Relaxed surfaces of GdNiAl2 (Cmcm)

Miller indices refer to the conventional cell with roughly a = 4.0 Å, b = 10.5 Å, c = 6.9 Å. A slab's termination, or an adsorbate's site, needn't be the most stable one. Unless it was free, the lattice is the bulk crystal's, which may come from another functional.

A (010) slab (8 Al, 4 Gd and 4 Ni atoms, net moment 30.7 μB), relaxed in r2SCAN:
16
Lattice="4.0538 0 0 0 6.866 0 0 0 24.558" pbc="T T F"
Gd 0 5.15 7.867
Al 2.027 0.419 8.87
Al 2.027 3.014 8.87
Ni 0 1.717 9.356
Ni 2.027 5.15 9.994
Al 0 3.804 10.646
Al 0 6.495 10.646
Gd 2.027 1.717 11.741
Gd 2.027 5.15 12.817
Al 0 0.371 13.912
Al 0 3.062 13.912
Ni 2.027 1.717 14.564
Ni 0 5.15 15.202
Al 2.027 3.852 15.688
Al 2.027 6.447 15.688
Gd 0 1.717 16.691

A (021) slab (12 Al, 6 Gd and 6 Ni atoms, net moment 46.1 μB), relaxed in r2SCAN:
24
Lattice="4.0538 0 0 2.0269 8.6 0 0 0 26.6574" pbc="T T F"
Gd 4.054 2.003 7.749
Al 4.054 8.235 8.223
Ni 2.027 6.884 8.548
Al 2.027 4.341 8.677
Al 4.054 5.91 9.519
Ni 4.054 3.507 9.974
Al 2.027 2.117 10.277
Gd 2.027 8.373 10.711
Gd 2.027 4.906 11.787
Al 4.054 2.566 12.228
Ni 2.027 1.179 12.575
Al 4.054 7.333 12.852
Al 4.054 0.413 13.805
Ni 2.027 6.568 14.082
Al 4.054 5.181 14.43
Gd 2.027 2.84 14.871
Gd 4.054 7.973 15.947
Al 2.027 5.63 16.381
Ni 4.054 4.239 16.684
Al 4.054 1.837 17.139
Al 2.027 3.405 17.981
Ni 2.027 0.862 18.11
Al 2.027 8.112 18.434
Gd 4.054 5.743 18.908

A (130) slab (16 Al, 8 Gd and 8 Ni atoms, net moment 61.6 μB), relaxed in r2SCAN:
32
Lattice="6.866 0 0 0 7.987 0 0 0 25.1067" pbc="T T F"
Ni 5.15 6.362 8.114
Gd 5.15 3.427 8.174
Al 3.78 0.327 8.622
Al 6.519 0.327 8.622
Al 0.429 5.619 8.747
Al 3.004 5.619 8.747
Gd 1.717 2.707 9.066
Ni 1.717 7.589 9.572
Ni 5.15 1.661 10.251
Gd 5.15 6.526 10.804
Al 0.386 0.846 11.24
Al 3.047 0.846 11.24
Al 3.807 3.558 11.189
Al 6.492 3.558 11.189
Gd 1.717 5.81 11.755
Ni 1.717 2.727 12.157
Ni 5.15 4.718 12.95
Gd 5.15 1.635 13.352
Al 0.374 3.887 13.918
Al 3.059 3.887 13.918
Al 3.819 6.598 13.867
Al 6.48 6.598 13.867
Gd 1.717 0.918 14.302
Ni 1.717 5.784 14.856
Ni 5.15 7.843 15.535
Gd 5.15 4.738 16.041
Al 3.862 1.826 16.36
Al 6.437 1.826 16.36
Al 0.347 7.117 16.485
Al 3.086 7.117 16.485
Gd 1.717 4.017 16.933
Ni 1.717 1.083 16.992
